Relaxed structures: C2 Ni5Ge3(100) on Pm-3m CsBr(110)

2 cells of Ni5Ge3(100) on 3 of CsBr(110), with [001] along [1-10]; the film is strained by −3.8% and −3.9% in the plane and +4.6% along its normal. The learned potential PET-MAD placed the film on the substrate, for up to three pairs of terminations. DFT then relaxed up to 6 Å on each side of the interface, with the rest of the substrate held and the rest of the film rigid, and the same atoms of each slab alone.

The interface (18 Br, 18 Cs, 36 Ge and 60 Ni atoms), relaxed in r2SCAN+rVV10:
132
Lattice="0 6.04 0 -12.8127 0 0 0 0 44.8" pbc="T T F"
Cs -8.541 3.019 6.816
Cs -4.271 3.019 6.816
Cs 0 3.019 6.816
Br -10.678 6.035 6.802
Br -6.407 6.035 6.802
Br -2.136 6.035 6.802
Cs -12.802 0.009 9.826
Cs -8.531 0.009 9.826
Cs -4.26 0.009 9.826
Br -10.686 3.018 9.82
Br -6.415 3.018 9.82
Br -2.144 3.018 9.82
Br -10.677 0 12.855
Br -6.406 0 12.855
Br -2.135 0 12.855
Cs -8.542 3.02 12.855
Cs -4.271 3.02 12.855
Cs 0 3.02 12.855
Cs -8.542 0 15.875
Cs -4.271 0 15.875
Cs 0 0 15.875
Br -10.677 3.02 15.875
Br -6.406 3.02 15.875
Br -2.135 3.02 15.875
Br -2.172 0.006 18.79
Cs -8.548 2.998 18.93
Cs -4.291 3.014 18.887
Cs -0.048 3.028 18.877
Br -10.675 6.032 18.932
Br -6.474 6.021 18.971
Br -2.193 3.048 21.669
Cs -0.154 0.047 21.779
Br -6.335 2.938 22.047
Cs -8.682 5.962 21.951
Cs -4.237 6.021 22.016
Br -10.985 2.985 22.271
Ni -5.74 2.959 24.404
Ni -12.015 2.948 24.473
Ni -2.359 0.004 24.929
Ni -8.742 0.002 24.954
Ge -1.231 2.007 25.136
Ge -6.61 5.033 25.105
Ge -0.213 4.997 25.143
Ge -7.633 1.988 25.257
Ni -9.953 2.157 25.422
Ni -3.579 2.23 25.369
Ni -10.751 4.795 25.546
Ni -4.369 4.739 25.558
Ni -11.951 0.944 25.978
Ni -5.532 0.958 25.971
Ni -8.516 4.012 26.172
Ni -2.116 4.012 26.165
Ni -12.738 3.126 26.863
Ni -6.304 3.174 26.881
Ge -9.83 0.347 27.026
Ge -3.427 0.37 26.983
Ni -7.501 0.027 27.079
Ni -1.117 0.043 27.067
Ge -10.506 3.323 27.328
Ge -4.082 3.317 27.354
Ni -8.52 2.228 27.894
Ni -2.117 2.229 27.897
Ni -11.702 5.328 27.967
Ni -5.266 5.345 27.979
Ge -12.708 1.296 28.568
Ge -6.294 1.306 28.568
Ge -7.613 4.258 28.583
Ge -1.204 4.263 28.572
Ni -8.703 0.233 29.267
Ni -2.3 0.229 29.261
Ni -11.789 3.294 29.335
Ni -5.383 3.302 29.344
Ge -9.781 2.284 29.954
Ge -3.373 2.281 29.96
Ge -10.624 5.307 30.081
Ge -4.217 5.311 30.092
Ni -7.545 2.352 30.28
Ni -1.139 2.352 30.28
Ni -6.47 5.418 30.263
Ni -0.063 5.418 30.263
Ni -11.786 1.45 30.98
Ni -5.38 1.45 30.98
Ni -8.583 4.483 31.011
Ni -2.176 4.483 31.011
Ni -9.608 0.594 31.706
Ni -3.202 0.594 31.706
Ni -10.694 3.512 31.73
Ni -4.288 3.512 31.73
Ge -6.543 3.64 31.945
Ge -0.136 3.64 31.945
Ge -7.368 0.625 32.015
Ge -0.962 0.625 32.015
Ni -8.503 2.673 32.735
Ni -2.096 2.673 32.735
Ni -11.777 5.665 32.679
Ni -5.371 5.665 32.679
Ge -10.792 1.667 33.377
Ge -4.386 1.667 33.377
Ge -9.536 4.692 33.379
Ge -3.13 4.692 33.379
Ni -11.905 3.617 34
Ni -5.499 3.617 34
Ni -8.67 0.691 34.176
Ni -2.264 0.691 34.176
Ge -6.496 5.729 34.718
Ge -0.09 5.729 34.718
Ge -7.457 2.661 34.912
Ge -1.051 2.661 34.912
Ni -9.802 2.914 35.188
Ni -3.395 2.914 35.188
Ni -10.655 5.465 35.276
Ni -4.249 5.465 35.276
Ni -11.797 1.632 35.557
Ni -5.39 1.632 35.557
Ni -8.358 4.765 35.645
Ni -1.952 4.765 35.645
Ni -12.438 3.898 36.42
Ni -6.032 3.898 36.42
Ni -7.517 0.818 36.531
Ni -1.111 0.818 36.531
Ge -9.763 1.079 36.858
Ge -3.357 1.079 36.858
Ni -8.311 2.976 37.343
Ni -1.904 2.976 37.343
Ge -10.298 4.15 37.3
Ge -3.892 4.15 37.3
Ni -11.719 6.037 37.511
Ni -5.312 6.037 37.511
Ge -12.563 2.101 37.988
Ge -6.156 2.101 37.988
Ge -7.419 5.019 38.004
Ge -1.012 5.019 38.004

The strained slab of C2 Ni5Ge3(100) alone (36 Ge and 60 Ni atoms), relaxed in r2SCAN+rVV10:
96
Lattice="0 6.04 0 -12.8127 0 0 0 0 26.88" pbc="T T F"
Ni -11.877 2.994 6.845
Ni -5.463 3.01 6.867
Ni -8.588 6.037 6.888
Ni -2.166 6.024 6.87
Ge -7.511 2.019 7.137
Ge -1.107 2.009 7.128
Ge -6.532 5.048 7.101
Ge -0.118 5.038 7.086
Ni -9.823 1.998 7.446
Ni -3.416 1.958 7.439
Ni -4.247 5.03 7.448
Ni -10.656 4.994 7.469
Ni -8.524 3.974 8.101
Ni -2.13 3.959 8.069
Ni -11.936 0.981 8.16
Ni -5.532 0.984 8.166
Ge -9.799 0.31 9.099
Ge -3.389 0.299 9.11
Ni -6.467 3.118 9.07
Ni -0.062 3.137 9.052
Ge -10.6 3.328 9.146
Ge -4.194 3.332 9.114
Ni -7.527 5.997 9.092
Ni -1.118 5.97 9.082
Ni -8.639 2.231 9.933
Ni -2.232 2.23 9.923
Ni -11.705 5.292 9.997
Ni -5.303 5.285 9.991
Ge -12.758 1.262 10.587
Ge -6.34 1.259 10.602
Ge -7.706 4.244 10.662
Ge -1.3 4.237 10.666
Ni -8.707 0.229 11.315
Ni -2.296 0.228 11.312
Ni -11.79 3.275 11.35
Ni -5.377 3.277 11.353
Ge -9.812 2.268 11.983
Ge -3.403 2.266 11.979
Ge -10.641 5.285 12.104
Ge -4.233 5.285 12.1
Ni -7.566 2.332 12.307
Ni -1.159 2.332 12.307
Ni -6.49 5.398 12.29
Ni -0.084 5.398 12.29
Ni -11.806 1.43 13.007
Ni -5.4 1.43 13.007
Ni -8.603 4.463 13.039
Ni -2.197 4.463 13.039
Ni -9.629 0.574 13.733
Ni -3.222 0.574 13.733
Ni -10.714 3.493 13.757
Ni -4.308 3.493 13.757
Ge -7.388 0.605 14.042
Ge -0.982 0.605 14.042
Ge -6.563 3.621 13.972
Ge -0.156 3.621 13.972
Ni -11.797 5.646 14.707
Ni -5.391 5.646 14.707
Ni -8.523 2.653 14.762
Ni -2.117 2.653 14.762
Ge -10.813 1.647 15.404
Ge -4.406 1.647 15.404
Ge -9.557 4.672 15.406
Ge -3.15 4.672 15.406
Ni -11.926 3.597 16.027
Ni -5.519 3.597 16.027
Ni -8.69 0.671 16.203
Ni -2.284 0.671 16.203
Ge -6.517 5.709 16.745
Ge -0.11 5.709 16.745
Ge -7.478 2.641 16.939
Ge -1.071 2.641 16.939
Ni -9.822 2.894 17.215
Ni -3.416 2.894 17.215
Ni -10.676 5.445 17.303
Ni -4.269 5.445 17.303
Ni -11.817 1.612 17.584
Ni -5.41 1.612 17.584
Ni -8.378 4.745 17.673
Ni -1.972 4.745 17.673
Ni -12.458 3.878 18.447
Ni -6.052 3.878 18.447
Ni -7.537 0.798 18.558
Ni -1.131 0.798 18.558
Ge -9.784 1.059 18.885
Ge -3.377 1.059 18.885
Ge -10.319 4.13 19.327
Ge -3.912 4.13 19.327
Ni -8.331 2.956 19.37
Ni -1.924 2.956 19.37
Ni -11.739 6.017 19.538
Ni -5.333 6.017 19.538
Ge -12.583 2.081 20.015
Ge -6.177 2.081 20.015
Ge -7.439 4.999 20.031
Ge -1.032 4.999 20.031

The interface (18 Br, 18 Cs, 36 Ge and 60 Ni atoms), relaxed in r2SCAN+rVV10:
132
Lattice="0 6.04 0 -12.8127 0 0 0 0 44.8" pbc="T T F"
Br -10.678 6.035 6.648
Br -6.407 6.035 6.648
Br -2.136 6.035 6.648
Cs -8.541 3.019 6.661
Cs -4.271 3.019 6.661
Cs 0 3.019 6.661
Cs -12.802 0.009 9.671
Cs -8.531 0.009 9.671
Cs -4.26 0.009 9.671
Br -10.686 3.018 9.665
Br -6.415 3.018 9.665
Br -2.144 3.018 9.665
Br -10.677 0 12.701
Br -6.406 0 12.701
Br -2.135 0 12.701
Cs -8.542 3.02 12.701
Cs -4.271 3.02 12.701
Cs 0 3.02 12.701
Cs -8.542 0 15.721
Cs -4.271 0 15.721
Cs 0 0 15.721
Br -10.677 3.02 15.721
Br -6.406 3.02 15.721
Br -2.135 3.02 15.721
Br -10.661 0 18.716
Cs -12.778 3.01 18.706
Cs -8.558 3.028 18.741
Cs -4.279 2.983 18.683
Br -2.139 6.015 18.724
Br -6.415 6.019 18.764
Br -2.145 2.933 21.548
Br -10.677 3.027 21.588
Cs -8.55 0.11 21.743
Cs -4.264 5.91 21.653
Cs -12.798 6.017 22.028
Br -6.256 2.89 22.165
Ge -2.149 3.413 24.333
Ge -8.657 3.431 24.402
Ni -6.364 2.678 24.792
Ni -3.112 5.493 24.848
Ni -9.546 5.527 24.867
Ge -10.855 1.429 25.03
Ge -4.387 1.438 25.06
Ni -0.007 2.687 25.053
Ge -11.492 4.574 25.535
Ge -5.104 4.609 25.482
Ni -7.341 4.861 25.694
Ni -0.92 4.88 25.674
Ni -2.163 1.538 25.758
Ni -8.621 1.563 25.769
Ni -6.317 0.829 26.471
Ni -12.723 0.808 26.559
Ni -2.955 3.937 26.696
Ni -9.379 3.967 26.729
Ni -10.441 0.129 27.093
Ni -4.043 0.111 27.076
Ni -11.355 2.675 27.143
Ni -4.98 2.715 27.064
Ge -7.285 2.965 27.198
Ge -0.889 2.951 27.307
Ge -8.184 5.943 27.547
Ge -1.798 5.91 27.551
Ni -12.457 4.904 28.049
Ni -6.054 4.935 28.048
Ni -9.174 2.001 28.235
Ni -2.814 1.983 28.228
Ge -11.657 0.921 28.888
Ge -5.245 0.94 28.863
Ge -10.345 3.928 28.898
Ge -3.959 3.929 28.865
Ni -6.279 2.938 29.442
Ni -12.668 2.941 29.496
Ni -9.4 5.989 29.569
Ni -2.996 5.982 29.579
Ge -7.371 4.993 30.213
Ge -0.965 4.993 30.213
Ge -8.201 1.973 30.316
Ge -1.795 1.973 30.316
Ni -10.461 2.076 30.515
Ni -4.055 2.076 30.515
Ni -11.537 5.05 30.532
Ni -5.13 5.05 30.532
Ni -9.371 4.148 31.232
Ni -2.965 4.148 31.232
Ni -12.574 1.142 31.263
Ni -6.168 1.142 31.263
Ni -8.279 0.171 31.982
Ni -1.873 0.171 31.982
Ni -7.194 3.292 31.958
Ni -0.787 3.292 31.958
Ge -10.534 0.299 32.196
Ge -4.128 0.299 32.196
Ge -11.359 3.323 32.266
Ge -4.953 3.323 32.266
Ni -9.328 2.333 32.923
Ni -2.922 2.333 32.923
Ni -12.464 5.372 33.029
Ni -6.058 5.372 33.029
Ge -7.101 1.358 33.621
Ge -0.695 1.358 33.621
Ge -8.386 4.383 33.611
Ge -1.979 4.383 33.611
Ni -9.531 0.281 34.265
Ni -3.125 0.281 34.265
Ni -12.672 3.393 34.453
Ni -6.266 3.393 34.453
Ge -10.515 2.392 34.937
Ge -4.109 2.392 34.937
Ge -11.435 5.352 35.223
Ge -5.029 5.352 35.223
Ni -7.371 5.636 35.366
Ni -0.965 5.636 35.366
Ni -8.279 2.105 35.483
Ni -1.873 2.105 35.483
Ni -9.34 4.373 35.817
Ni -2.934 4.373 35.817
Ni -12.391 1.45 35.97
Ni -5.984 1.45 35.97
Ni -10.085 0.71 36.728
Ni -3.679 0.71 36.728
Ni -11.345 3.399 36.828
Ni -4.939 3.399 36.828
Ge -7.195 3.696 36.946
Ge -0.788 3.696 36.946
Ge -7.852 0.797 37.515
Ge -1.446 0.797 37.515
Ni -12.279 5.592 37.472
Ni -5.873 5.592 37.472
Ni -9.146 2.799 37.719
Ni -2.74 2.799 37.719
Ge -10.122 4.875 38.16
Ge -3.716 4.875 38.16

The strained slab of C2 Ni5Ge3(100) alone (36 Ge and 60 Ni atoms), relaxed in r2SCAN+rVV10:
96
Lattice="0 6.04 0 -12.8127 0 0 0 0 26.88" pbc="T T F"
Ge -8.573 3.414 6.515
Ge -2.167 3.414 6.515
Ni -9.546 5.502 7.001
Ni -3.139 5.502 7.001
Ge -10.847 1.442 7.2
Ge -4.44 1.442 7.2
Ni -6.433 2.676 7.234
Ni -0.027 2.676 7.234
Ge -11.503 4.567 7.678
Ge -5.097 4.567 7.678
Ni -7.342 4.878 7.873
Ni -0.936 4.878 7.873
Ni -8.603 1.53 7.969
Ni -2.197 1.53 7.969
Ni -12.72 0.799 8.739
Ni -6.314 0.799 8.739
Ni -9.371 3.931 8.863
Ni -2.965 3.931 8.863
Ni -10.437 0.105 9.24
Ni -4.03 0.105 9.24
Ni -11.358 2.673 9.32
Ni -4.951 2.673 9.32
Ge -7.292 2.953 9.473
Ge -0.885 2.953 9.473
Ge -8.192 5.904 9.753
Ge -1.786 5.904 9.753
Ni -12.445 4.901 10.248
Ni -6.039 4.901 10.248
Ni -9.195 1.981 10.424
Ni -2.789 1.981 10.424
Ge -11.633 0.915 11.063
Ge -5.227 0.915 11.063
Ge -10.338 3.922 11.07
Ge -3.931 3.922 11.07
Ni -12.661 2.926 11.674
Ni -6.255 2.926 11.674
Ni -9.392 5.974 11.765
Ni -2.986 5.974 11.765
Ge -7.359 4.98 12.408
Ge -0.952 4.98 12.408
Ge -8.188 1.96 12.51
Ge -1.782 1.96 12.51
Ni -10.449 2.062 12.709
Ni -4.042 2.062 12.709
Ni -11.524 5.037 12.726
Ni -5.118 5.037 12.726
Ni -9.358 4.135 13.426
Ni -2.952 4.135 13.426
Ni -12.562 1.128 13.457
Ni -6.155 1.128 13.457
Ni -8.267 0.157 14.176
Ni -1.86 0.157 14.176
Ni -7.181 3.279 14.152
Ni -0.774 3.279 14.152
Ge -10.521 0.285 14.39
Ge -4.115 0.285 14.39
Ge -11.347 3.31 14.461
Ge -4.94 3.31 14.461
Ni -9.315 2.32 15.118
Ni -2.909 2.32 15.118
Ni -12.452 5.359 15.223
Ni -6.045 5.359 15.223
Ge -7.088 1.345 15.815
Ge -0.682 1.345 15.815
Ge -8.373 4.37 15.805
Ge -1.966 4.37 15.805
Ni -9.518 0.268 16.459
Ni -3.112 0.268 16.459
Ni -12.659 3.38 16.647
Ni -6.253 3.38 16.647
Ge -10.503 2.378 17.131
Ge -4.096 2.378 17.131
Ge -11.423 5.338 17.417
Ge -5.016 5.338 17.417
Ni -7.359 5.622 17.561
Ni -0.953 5.622 17.561
Ni -8.267 2.091 17.677
Ni -1.86 2.091 17.677
Ni -9.328 4.359 18.011
Ni -2.921 4.359 18.011
Ni -12.378 1.437 18.165
Ni -5.972 1.437 18.165
Ni -10.072 0.697 18.922
Ni -3.666 0.697 18.922
Ni -11.333 3.386 19.022
Ni -4.926 3.386 19.022
Ge -7.182 3.683 19.14
Ge -0.776 3.683 19.14
Ge -7.84 0.784 19.709
Ge -1.433 0.784 19.709
Ni -12.267 5.578 19.667
Ni -5.86 5.578 19.667
Ni -9.133 2.786 19.913
Ni -2.727 2.786 19.913
Ge -10.11 4.861 20.354
Ge -3.703 4.861 20.354

The interface (18 Br, 18 Cs, 36 Ge and 60 Ni atoms), relaxed in r2SCAN+rVV10:
132
Lattice="0 6.04 0 -12.8127 0 0 0 0 44.8" pbc="T T F"
Cs -8.541 3.019 6.709
Cs -4.271 3.019 6.709
Cs 0 3.019 6.709
Br -10.678 6.035 6.696
Br -6.407 6.035 6.696
Br -2.136 6.035 6.696
Cs -12.802 0.009 9.72
Cs -8.531 0.009 9.72
Cs -4.26 0.009 9.72
Br -10.686 3.018 9.713
Br -6.415 3.018 9.713
Br -2.144 3.018 9.713
Br -10.677 0 12.749
Br -6.406 0 12.749
Br -2.135 0 12.749
Cs -8.542 3.02 12.749
Cs -4.271 3.02 12.749
Cs 0 3.02 12.749
Cs -8.542 0 15.769
Cs -4.271 0 15.769
Cs 0 0 15.769
Br -10.677 3.02 15.769
Br -6.406 3.02 15.769
Br -2.135 3.02 15.769
Br -6.376 0.009 18.675
Cs -8.552 3.04 18.749
Br -10.696 0.033 18.754
Cs -4.234 3.033 18.774
Br -2.108 0.031 18.893
Cs -12.788 3.057 18.867
Cs -8.47 0.038 21.562
Br -6.38 3.007 21.662
Cs -4.411 6.035 21.724
Br -10.606 3.106 21.777
Cs -12.652 0.094 22.031
Br -2.071 3.103 22.019
Ge -8.037 3.297 24.85
Ge -2.859 0.197 24.916
Ge -1.645 3.306 24.868
Ge -9.353 0.149 24.961
Ni -10.14 2.289 25.413
Ni -3.735 2.295 25.444
Ni -7.152 5.317 25.544
Ge -11.545 4.176 25.585
Ge -5.165 4.156 25.596
Ni -0.729 5.306 25.551
Ge -12.078 1.158 25.978
Ge -5.689 1.168 25.964
Ni -7.925 1.475 26.364
Ni -1.494 1.487 26.363
Ni -9.405 4.395 26.519
Ni -3.015 4.433 26.481
Ni -3.642 0.648 27.338
Ni -7.093 3.565 27.262
Ni -0.697 3.581 27.298
Ni -10.047 0.649 27.356
Ni -11.236 2.811 27.604
Ni -4.827 2.805 27.628
Ni -12.077 5.441 27.693
Ni -5.675 5.442 27.686
Ge -8.014 5.665 27.984
Ge -1.609 5.678 27.983
Ge -8.975 2.602 28.174
Ge -2.574 2.605 28.166
Ni -6.819 1.606 28.745
Ni -0.411 1.608 28.746
Ni -9.985 4.693 28.923
Ni -3.571 4.696 28.912
Ge -11.094 0.613 29.51
Ge -4.685 0.617 29.502
Ge -12.319 3.646 29.496
Ge -5.921 3.646 29.498
Ni -6.956 5.641 30.138
Ni -0.549 5.642 30.141
Ni -10.116 2.638 30.23
Ni -3.709 2.643 30.231
Ge -8.085 1.668 30.873
Ge -1.678 1.668 30.873
Ge -8.914 4.688 30.976
Ge -2.508 4.688 30.976
Ni -12.25 1.724 31.192
Ni -5.844 1.724 31.192
Ni -11.175 4.79 31.174
Ni -4.768 4.79 31.174
Ni -10.084 0.822 31.892
Ni -3.678 0.822 31.892
Ni -6.881 3.856 31.922
Ni -0.475 3.856 31.922
Ni -8.993 2.885 32.641
Ni -2.586 2.885 32.641
Ni -7.907 6.007 32.617
Ni -1.501 6.007 32.617
Ge -11.247 3.013 32.856
Ge -4.841 3.013 32.856
Ge -12.073 6.037 32.926
Ge -5.666 6.037 32.926
Ni -6.764 2.04 33.635
Ni -0.358 2.04 33.635
Ni -10.083 5.023 33.56
Ni -3.676 5.023 33.56
Ge -9.159 1.009 34.302
Ge -2.752 1.009 34.302
Ge -7.788 4.064 34.266
Ge -1.381 4.064 34.266
Ni -6.846 0.034 35.006
Ni -0.439 0.034 35.006
Ni -10.185 3.014 34.964
Ni -3.779 3.014 34.964
Ge -11.291 5.021 35.727
Ge -4.884 5.021 35.727
Ni -7.966 2.259 35.831
Ni -1.56 2.259 35.831
Ge -12.088 1.96 35.867
Ge -5.682 1.96 35.867
Ni -9.025 5.19 35.867
Ni -2.619 5.19 35.867
Ni -9.975 1.275 36.78
Ni -3.568 1.275 36.78
Ni -6.945 4.293 36.761
Ni -0.539 4.293 36.761
Ni -11.189 3.39 37.441
Ni -4.782 3.39 37.441
Ni -12.04 0.202 37.519
Ni -5.634 0.202 37.519
Ge -7.938 0.24 37.745
Ge -1.531 0.24 37.745
Ge -8.907 3.231 37.814
Ge -2.5 3.231 37.814
Ni -6.824 2.249 38.024
Ni -0.418 2.249 38.024
Ni -9.949 5.297 38.117
Ni -3.542 5.297 38.117

The strained slab of C2 Ni5Ge3(100) alone (36 Ge and 60 Ni atoms), relaxed in r2SCAN+rVV10:
96
Lattice="0 6.04 0 -12.8127 0 0 0 0 26.88" pbc="T T F"
Ge -9.257 0.186 6.834
Ge -2.851 0.186 6.834
Ge -8.005 3.284 6.797
Ge -1.599 3.284 6.797
Ni -10.093 2.284 7.381
Ni -3.686 2.284 7.381
Ge -11.526 4.156 7.533
Ge -5.12 4.156 7.533
Ni -7.113 5.313 7.48
Ni -0.707 5.313 7.48
Ge -12.051 1.163 7.874
Ge -5.645 1.163 7.874
Ni -7.872 1.458 8.331
Ni -1.466 1.458 8.331
Ni -9.379 4.426 8.428
Ni -2.972 4.426 8.428
Ni -7.073 3.572 9.198
Ni -0.667 3.572 9.198
Ni -10.027 0.646 9.277
Ni -3.62 0.646 9.276
Ni -11.216 2.799 9.558
Ni -4.809 2.799 9.558
Ni -12.068 5.454 9.618
Ni -5.661 5.454 9.618
Ge -7.997 5.666 9.932
Ge -1.591 5.666 9.932
Ge -8.956 2.612 10.094
Ge -2.55 2.612 10.094
Ni -6.803 1.616 10.697
Ni -0.397 1.616 10.697
Ni -9.974 4.699 10.847
Ni -3.567 4.699 10.847
Ge -11.075 0.623 11.435
Ge -4.668 0.623 11.435
Ge -12.304 3.653 11.429
Ge -5.898 3.653 11.429
Ni -6.931 5.645 12.077
Ni -0.525 5.645 12.077
Ni -10.091 2.644 12.158
Ni -3.685 2.644 12.158
Ge -8.062 1.671 12.807
Ge -1.656 1.671 12.807
Ge -8.892 4.691 12.909
Ge -2.486 4.691 12.909
Ni -12.228 1.728 13.125
Ni -5.821 1.728 13.125
Ni -11.152 4.793 13.108
Ni -4.746 4.793 13.108
Ni -10.062 0.826 13.825
Ni -3.656 0.826 13.825
Ni -6.859 3.859 13.856
Ni -0.452 3.859 13.856
Ni -8.97 2.889 14.575
Ni -2.564 2.889 14.575
Ni -7.884 6.01 14.551
Ni -1.478 6.01 14.551
Ge -11.225 3.017 14.789
Ge -4.818 3.017 14.789
Ge -12.05 0.001 14.86
Ge -5.644 0.001 14.86
Ni -10.06 5.027 15.494
Ni -3.654 5.027 15.494
Ni -6.742 2.043 15.569
Ni -0.336 2.043 15.569
Ge -9.136 1.012 16.236
Ge -2.73 1.012 16.236
Ge -7.765 4.067 16.2
Ge -1.359 4.067 16.2
Ni -6.823 0.037 16.94
Ni -0.417 0.037 16.94
Ni -10.163 3.018 16.898
Ni -3.757 3.018 16.898
Ge -11.268 5.024 17.66
Ge -4.862 5.024 17.66
Ge -12.066 1.963 17.801
Ge -5.66 1.963 17.801
Ni -7.944 2.262 17.764
Ni -1.538 2.262 17.764
Ni -9.003 5.193 17.8
Ni -2.597 5.193 17.8
Ni -9.952 1.279 18.713
Ni -3.546 1.279 18.713
Ni -6.923 4.296 18.694
Ni -0.516 4.296 18.694
Ni -11.166 3.394 19.375
Ni -4.76 3.394 19.375
Ni -12.018 0.205 19.452
Ni -5.611 0.205 19.452
Ge -7.915 0.243 19.679
Ge -1.509 0.243 19.679
Ge -8.884 3.234 19.748
Ge -2.478 3.234 19.748
Ni -6.802 2.252 19.957
Ni -0.395 2.252 19.957
Ni -9.926 5.3 20.05
Ni -3.52 5.3 20.05
